Relaxed surfaces of Zn3GaO4 (I-42m)

Miller indices refer to the conventional cell with roughly a = 4.7 Å, c = 9.3 Å. A slab's termination, or an adsorbate's site, needn't be the most stable one. Unless it was free, the lattice is the bulk crystal's, which may come from another functional.

A (112) slab (4 Ga, 16 O and 12 Zn atoms), relaxed in r2SCAN with the first 16 atoms held:
32
Lattice="5.624 0 0 0 6.5011 0 0 0 22.6517" pbc="T T F"
Ga 3.745 0 9.623
Zn 0.933 1.625 9.623
Zn 3.745 3.251 9.623
Zn 0.933 4.876 9.623
O 1.953 0 10.25
O 4.643 1.548 10.259
O 4.643 4.954 10.259
O 1.863 3.251 10.376
Zn 1.866 0 12.275
Zn 4.678 1.625 12.275
Ga 1.866 3.251 12.275
Zn 4.678 4.876 12.275
O 2.764 1.703 12.911
O 0.074 3.251 12.902
O 2.764 4.798 12.911
O 5.608 0 13.029
Ga 5.547 3.251 6.535
Zn 2.785 1.605 6.993
Zn 2.785 4.896 6.993
Zn 0.08 0 7.12
O 0.913 1.675 7.671
O 3.707 3.251 7.657
O 0.913 4.826 7.671
O 3.79 0 7.762
Ga 5.607 0 15.012
Zn 2.796 1.632 15.162
Zn 5.596 3.251 15.176
Zn 2.796 4.869 15.162
O 3.809 0 15.318
O 0.881 1.551 15.372
O 3.721 3.251 15.41
O 0.881 4.95 15.372

A (101) slab (3 Ga, 12 O and 9 Zn atoms), relaxed in r2SCAN with the first 8 atoms held:
24
Lattice="4.597 0 0 -2.2985 5.1329 0 0 0 25.6869" pbc="T T F"
Zn 2.298 3.074 11.08
O 3.503 1.551 11.664
Zn 0 5.126 12.108
O 1.094 3.519 12.65
Ga 0 2.045 13.135
O 1.094 0.571 13.621
Zn 2.298 4.097 14.163
O -1.094 2.539 14.607
Zn 0.478 0.265 7.345
Zn 2.17 1.931 7.821
O -1.299 3.522 7.803
O 3.383 0.344 8.635
Ga -0.015 4.008 9.023
O 1.046 2.601 9.65
Zn -0.008 0.98 10.05
O -1.084 4.582 10.546
Zn 2.293 1.03 15.191
O 1.188 4.661 15.695
Zn 0.042 3.129 16.251
O 1.061 1.473 16.693
Ga 2.271 5.129 17.289
O -1.373 3.591 17.462
Zn 2.527 1.943 18.047
O 3.457 0.481 18.577

A (111) slab (7 Ga, 28 O and 21 Zn atoms), relaxed in r2SCAN with the first 21 atoms held:
56
Lattice="6.5011 0 0 -3.2505 9.7375 0 0 0 24.3703" pbc="T T F"
O -1.703 9.69 10.401
O 1.703 9.69 10.401
Zn -1.625 5.947 10.8
Zn 1.625 5.947 10.8
O 3.251 7.099 11.126
O 0 7.047 11.272
Zn 0 3.241 11.566
Ga 3.251 3.241 11.566
O 1.703 4.278 11.933
O 4.798 4.278 11.933
Zn 1.625 0.535 12.332
Zn 4.876 0.535 12.332
O 3.251 1.687 12.658
O 0 1.635 12.804
Ga 0 7.567 13.098
Zn 3.251 7.567 13.098
O -1.548 8.604 13.465
O 1.548 8.604 13.465
Zn 1.625 4.862 13.864
Zn 4.876 4.862 13.864
O 0 6.014 14.19
Ga 0 9.517 6.673
Zn 0 0.198 7.243
O 1.755 0.761 7.484
O 4.746 0.761 7.484
Zn -1.659 6.96 7.845
Zn 1.659 6.96 7.845
Ga 0 4.159 8.139
O 0 7.943 8.171
O 3.251 8.091 8.281
Zn 3.251 4.442 8.507
O -1.558 5.325 8.971
O 1.558 5.325 8.971
Zn 1.639 1.679 9.152
Zn 4.862 1.679 9.152
O 0 2.68 9.693
O 3.251 2.747 9.751
Zn 0 8.676 9.967
Ga 3.251 8.676 10.058
O 3.251 5.941 14.257
Ga 0 2.093 14.653
Zn 3.251 2.086 14.689
O 1.543 3.157 14.946
O 4.958 3.157 14.946
Zn -1.608 9.235 15.55
Zn 1.608 9.235 15.55
O 0 0.537 15.568
O 3.251 0.496 15.68
Ga 3.251 6.556 16.139
Zn 0 6.583 16.334
O -1.699 7.476 16.346
O 1.699 7.476 16.346
Zn 1.593 4.061 16.727
Zn 4.908 4.061 16.727
O 3.251 4.894 16.993
O 0 4.837 17.228

A (213) slab (6 Ga, 24 O and 18 Zn atoms), relaxed in r2SCAN with the first 18 atoms held:
48
Lattice="5.624 0 0 1.8787 10.106 0 0 0 24.345" pbc="T T F"
Zn 3.745 2.44 10.383
O 4.643 0.63 10.549
Zn 0.933 4.009 10.809
O 1.863 2.242 11.11
Ga 3.745 5.577 11.236
O 4.643 3.917 11.443
Zn 6.557 7.145 11.663
O 1.953 5.412 11.841
Zn 3.745 8.713 12.089
O 4.643 6.903 12.256
Zn 4.678 0.176 12.516
O 1.863 8.516 12.817
Ga 1.866 1.744 12.942
O 2.764 0.084 13.15
Zn 4.678 3.312 13.369
O 5.698 1.58 13.547
Zn 1.866 4.881 13.796
O 2.764 3.07 13.962
Ga 5.637 3.225 7.369
Zn 2.038 9.75 7.486
Zn 2.812 1.527 7.751
O 5.715 10.041 7.825
O 0.923 1.464 8.073
Zn 2.814 4.738 8.278
O 3.783 3.023 8.502
Zn 5.621 6.189 8.814
Zn 2.801 7.872 8.753
O 0.941 4.499 8.904
O 3.713 6.161 9.432
Ga 5.596 9.383 9.536
O 6.463 7.733 9.769
Zn 0.917 0.873 9.96
O 3.846 9.28 10.191
Zn 4.706 6.45 14.325
O 5.613 4.699 14.369
Ga 1.847 8.039 14.713
O 2.773 6.381 14.769
O 5.679 7.938 14.961
Zn 4.669 9.559 15.262
O 2.768 9.377 15.511
Zn 5.602 0.986 15.707
O 3.741 0.891 15.989
Zn 2.794 2.5 16.088
O 0.887 2.567 16.315
Ga 5.632 4.178 16.337
O 3.838 4.059 16.641
Zn 2.587 5.411 16.659
O 6.465 5.585 17.059
